Relaxed point defects in Ag3Sn2Ge3P6 (I-43m)

Each is one defect in a periodic cell, named by the atoms that it adds and removes. Nearby atoms may have rearranged, and its site needn't be the most stable one. Unless it was free, the lattice is the bulk crystal's, which may come from another functional.

One interstitial Se atom (Ag12Ge12P24SeSn8, charge -2), relaxed in r2SCAN:
57
Lattice="0 0 -10.5423 0 10.5423 0 10.5423 0 0" pbc="T T T"
Ag 2.053 0.086 -10.514
Ge 2.595 5.364 -10.536
Ge 5.286 7.94 -10.528
P 6.654 1.439 -9.277
P 9.263 3.95 -9.293
P 3.867 3.985 -9.17
P 1.372 6.823 -9.172
P 3.855 9.225 -9.207
P 6.638 6.655 -9.11
Ag 0.023 0.087 -8.489
Sn 8.576 8.36 -8.488
Sn 2.187 2.153 -8.355
Ge 5.256 0.109 -7.984
Ge 0.011 5.361 -7.95
Sn 7.55 3.14 -7.539
Ag 5.351 5.089 -7.547
Sn 3.229 7.45 -7.32
P 6.918 9.446 -6.913
P 9.3 1.383 -6.706
P 1.374 3.982 -6.673
P 1.337 9.227 -6.697
P 3.939 1.486 -6.601
P 9.148 6.62 -6.586
Ag 7.599 4.985 -5.492
Ge 2.551 0.114 -5.288
Ge 8.019 0.105 -5.284
Ge 10.529 2.749 -5.305
Ag 5.264 3.277 -5.284
Ge 0.016 7.945 -5.263
Se 5.248 8.858 -5.28
Ag 2.996 5.085 -5.188
Ag 5.359 6.363 -5.182
P 1.263 1.439 -3.883
P 6.604 1.465 -3.941
P 9.158 3.998 -3.923
P 1.43 6.657 -3.909
P 9.208 9.23 -3.857
P 3.623 9.456 -3.622
Sn 7.374 7.476 -3.167
Sn 3.006 3.137 -2.991
Ag 5.051 4.978 -2.948
Ge 10.511 5.361 -2.614
Ge 5.262 0.11 -2.523
Sn 8.388 2.233 -2.156
Ag 10.492 0.09 -2.101
Sn 2.057 8.352 -1.962
P 6.621 3.996 -1.388
P 3.964 6.617 -1.4
P 9.186 6.817 -1.357
P 1.252 3.949 -1.281
P 6.687 9.23 -1.332
P 3.838 1.382 -1.239
Ag 8.44 0.092 -0.048
Ag 10.528 2.076 -0.013
Ge 5.237 2.754 -0.014
Ge 7.929 5.36 -0.035
Ag 10.5 8.621 -0.043

One interstitial Se atom (Ag12Ge12P24SeSn8), relaxed in r2SCAN:
57
Lattice="0 0 -10.5423 0 10.5423 0 10.5423 0 0" pbc="T T T"
Ag 7.88 0.011 -10.517
Ag 0.006 7.864 -10.535
Ag 2.42 0.35 -10.194
Ag 0.327 2.426 -10.209
P 9.187 3.872 -9.213
P 4.023 4.024 -9.167
P 3.87 9.192 -9.216
P 6.584 1.431 -9.11
P 1.43 6.588 -9.112
P 6.593 6.596 -9.144
Sn 8.379 8.376 -8.452
Sn 2.35 2.349 -8.193
Ag 0.332 0.342 -8.116
Ge 10.516 5.259 -7.9
Ge 5.259 10.513 -7.898
Sn 7.456 3.17 -7.372
Sn 3.171 7.463 -7.374
Ag 5.28 5.281 -7.309
P 9.188 1.329 -6.671
P 1.327 9.191 -6.67
P 9.1 6.575 -6.634
P 6.577 9.098 -6.633
P 4.024 1.376 -6.518
P 1.375 4.022 -6.52
Ge 10.514 2.642 -5.284
Ag 5.28 3.232 -5.259
Ag 3.232 5.281 -5.26
Ag 7.328 5.285 -5.255
Ag 5.288 7.324 -5.253
Ge 10.522 7.853 -5.325
Ge 2.645 10.514 -5.283
Ge 7.852 10.522 -5.324
P 1.431 1.431 -3.957
P 9.1 3.906 -3.965
P 3.908 9.097 -3.964
P 9.133 9.134 -3.99
P 6.595 1.398 -3.944
P 1.398 6.594 -3.948
Ag 5.288 5.286 -3.214
Sn 3.171 3.169 -3.08
Sn 7.391 7.399 -3.146
Ag 0.013 0.013 -2.673
Ge 10.522 5.216 -2.691
Ge 5.217 10.521 -2.687
Sn 8.382 2.087 -2.161
Sn 2.086 8.379 -2.162
P 3.87 1.325 -1.351
P 1.327 3.872 -1.352
P 6.576 3.906 -1.443
P 9.129 6.549 -1.411
P 3.909 6.576 -1.443
P 6.554 9.138 -1.403
Se 10.415 10.399 -0.138
Ge 5.257 2.642 -0.029
Ge 7.85 5.217 -0.02
Ge 2.643 5.259 -0.027
Ge 5.216 7.854 -0.02
